Relaxed point defects in Tm6Ni3Zn2 (I4/mmm)

Each is one defect in a periodic cell, named by the atoms that it adds and removes. Nearby atoms may have rearranged, and its site needn't be the most stable one. Unless it was free, the lattice is the bulk crystal's, which may come from another functional.

One interstitial H atom (HNi15Tm30Zn10, net moment 1.6 μB), relaxed in r2SCAN with the lattice free:
56
Lattice="6.7496 3.3748 0 10.1243 -3.3748 0 -25.3109 8.437 -19.5155" pbc="T T T"
Tm -20.248 6.752 -17.908
Tm -16.873 6.753 -17.905
Tm -13.499 6.753 -17.91
Tm -10.124 6.752 -17.905
Tm -16.874 10.128 -17.908
Ni -15.19 5.065 -16.288
Ni -11.808 5.065 -16.284
Ni -8.437 5.065 -16.279
Ni -15.19 8.44 -16.284
Ni -11.808 8.44 -16.288
Tm -10.123 6.75 -14.706
Tm -3.373 6.748 -14.71
Tm -16.874 6.756 -14.706
Tm -13.499 6.753 -14.716
Tm -6.75 6.757 -14.71
Zn -15.192 5.067 -12.861
Zn -11.803 5.071 -12.873
Zn -8.437 5.065 -12.864
Zn -5.07 5.06 -12.873
Zn -1.681 5.064 -12.861
Tm -6.749 3.361 -11.061
Tm -3.374 3.378 -11.111
Tm -10.124 6.77 -11.061
Tm -6.736 6.755 -11.097
Tm -3.388 6.751 -11.097
H 0 5.065 -9.762
Tm -1.67 5.066 -8.462
Tm 1.67 5.065 -8.462
Tm -1.685 1.677 -8.426
Tm 1.688 1.691 -8.412
Tm -5.064 5.079 -8.426
Zn -6.751 3.372 -6.662
Zn -3.374 3.378 -6.659
Zn 0.002 3.384 -6.662
Zn 3.37 3.386 -6.65
Zn 6.756 3.37 -6.65
Tm -5.059 1.691 -4.817
Tm -1.682 1.691 -4.813
Tm 1.688 1.691 -4.807
Tm 5.058 1.69 -4.813
Tm 8.434 1.69 -4.817
Ni 0 0 -3.239
Ni 3.375 -0.001 -3.235
Ni 6.75 0.003 -3.244
Ni 0 3.382 -3.235
Ni 3.375 3.381 -3.239
Tm 5.063 -1.684 -1.618
Tm 8.438 -1.684 -1.615
Tm 1.688 1.691 -1.613
Tm 5.062 1.69 -1.615
Tm 8.437 1.691 -1.618
Ni 0 0.002 -0.007
Ni 3.376 0.003 -0.001
Ni 6.75 0.003 -0.004
Ni 10.124 0.003 -0.001
Ni 13.5 0.004 -0.007
